Relaxed structures: BaCrS3

In BaCrS3, one Cr atom in 6 was replaced by Al, V or Sb. All runs used one cell of 30 atoms, in which the atoms and the lattice relaxed.

Al substituting for Cr in BaCrS3 (P63/mmc), 1 in 6, spin-polarized, relaxed in PBEsol:
{"group": "R-3", "cell": {"a": 11.365, "c": 16.715}, "sites": [["Al", "3a", 0, 0, 0], ["Ba", "18f", 0.0032, 0.328, 0.9158], ["Cr", "3b", 0, 0, 0.5], ["Cr", "6c", 0, 0, 0.1822], ["Cr", "6c", 0, 0, 0.3425], ["S", "18f", 0.0008, 0.1656, 0.0899], ["S", "18f", 0.0037, 0.1664, 0.4192], ["S", "18f", 0.0047, 0.838, 0.2571]]}

Al substituting for Cr in BaCrS3 (P63/mmc), 1 in 6, spin-polarized, relaxed in r2SCAN (doubtful):
{"group": "R-3", "cell": {"a": 11.649, "c": 17.025}, "sites": [["Al", "3a", 0, 0, 0], ["Ba", "18f", 0.0021, 0.3289, 0.9155], ["Cr", "3b", 0, 0, 0.5], ["Cr", "6c", 0, 0, 0.1766], ["Cr", "6c", 0, 0, 0.338], ["S", "18f", 0.0002, 0.1628, 0.0878], ["S", "18f", 0.0016, 0.1635, 0.4186], ["S", "18f", 0.0029, 0.8386, 0.256]]}

Al substituting for Cr in BaCrS3 (P63/mmc), 1 in 6, spin-polarized, relaxed in HSE06 (doubtful):
{"group": "R-3", "cell": {"a": 11.631, "c": 17.05}, "sites": [["Al", "3a", 0, 0, 0], ["Ba", "18f", 0.0033, 0.329, 0.9152], ["Cr", "3b", 0, 0, 0.5], ["Cr", "6c", 0, 0, 0.1767], ["Cr", "6c", 0, 0, 0.338], ["S", "18f", 0.0003, 0.1626, 0.0881], ["S", "18f", 0.0015, 0.1631, 0.419], ["S", "18f", 0.0029, 0.8384, 0.2574]]}

V substituting for Cr in BaCrS3 (P63/mmc), 1 in 6, spin-polarized, relaxed in PBEsol:
{"group": "R-3", "cell": {"a": 11.402, "c": 16.504}, "sites": [["Ba", "18f", 0.0004, 0.3329, 0.2498], ["Cr", "3b", 0, 0, 0.5], ["Cr", "6c", 0, 0, 0.1725], ["Cr", "6c", 0, 0, 0.335], ["S", "18f", 0.0002, 0.164, 0.0851], ["S", "18f", 0.002, 0.8364, 0.5829], ["S", "18f", 0.0023, 0.1662, 0.7482], ["V", "3a", 0, 0, 0]]}

V substituting for Cr in BaCrS3 (P63/mmc), 1 in 6, spin-polarized, relaxed in r2SCAN:
{"group": "R-3", "cell": {"a": 11.661, "c": 16.957}, "sites": [["Ba", "18f", 0.0011, 0.6643, 0.0834], ["Cr", "3b", 0, 0, 0.5], ["Cr", "6c", 0, 0, 0.1712], ["Cr", "6c", 0, 0, 0.3319], ["S", "18f", 0.0004, 0.161, 0.0835], ["S", "18f", 0.0016, 0.8382, 0.5839], ["S", "18f", 0.0023, 0.1647, 0.75], ["V", "3a", 0, 0, 0]]}

V substituting for Cr in BaCrS3 (P63/mmc), 1 in 6, spin-polarized, relaxed in HSE06:
{"group": "R-3", "cell": {"a": 11.707, "c": 16.837}, "sites": [["Ba", "18f", 0.0009, 0.3353, 0.9175], ["Cr", "3b", 0, 0, 0.5], ["Cr", "6c", 0, 0, 0.1725], ["Cr", "6c", 0, 0, 0.3351], ["S", "18f", 0.0009, 0.1599, 0.0831], ["S", "18f", 0.0011, 0.1632, 0.7477], ["S", "18f", 0.0017, 0.8394, 0.5826], ["V", "3a", 0, 0, 0]]}

Sb substituting for Cr in BaCrS3 (P63/mmc), 1 in 6, spin-polarized, relaxed in PBEsol:
{"group": "R-3", "cell": {"a": 11.462, "c": 16.957}, "sites": [["Ba", "18f", 0.0016, 0.6703, 0.4149], ["Cr", "3b", 0, 0, 0.5], ["Cr", "6c", 0, 0, 0.186], ["Cr", "6c", 0, 0, 0.3423], ["S", "18f", 0.0008, 0.8335, 0.9077], ["S", "18f", 0.0009, 0.8363, 0.5804], ["S", "18f", 0.0023, 0.1649, 0.7419], ["Sb", "3a", 0, 0, 0]]}

Sb substituting for Cr in BaCrS3 (P63/mmc), 1 in 6, spin-polarized, relaxed in r2SCAN:
{"group": "R-3", "cell": {"a": 11.745, "c": 17.297}, "sites": [["Ba", "18f", 0.0015, 0.6641, 0.0816], ["Cr", "3b", 0, 0, 0.5], ["Cr", "6c", 0, 0, 0.1808], ["Cr", "6c", 0, 0, 0.3397], ["S", "18f", 0, 0.8381, 0.5811], ["S", "18f", 0.0001, 0.8354, 0.9109], ["S", "18f", 0.0008, 0.1621, 0.7437], ["Sb", "3a", 0, 0, 0]]}

Sb substituting for Cr in BaCrS3 (P63/mmc), 1 in 6, spin-polarized, relaxed in HSE06:
{"group": "R-3", "cell": {"a": 11.759, "c": 17.232}, "sites": [["Ba", "18f", 0.0007, 0.663, 0.0804], ["Cr", "3b", 0, 0, 0.5], ["Cr", "6c", 0, 0, 0.1801], ["Cr", "6c", 0, 0, 0.3393], ["S", "18f", 0.001, 0.1616, 0.4194], ["S", "18f", 0.0014, 0.1645, 0.0893], ["S", "18f", 0.0014, 0.1619, 0.7422], ["Sb", "3a", 0, 0, 0]]}
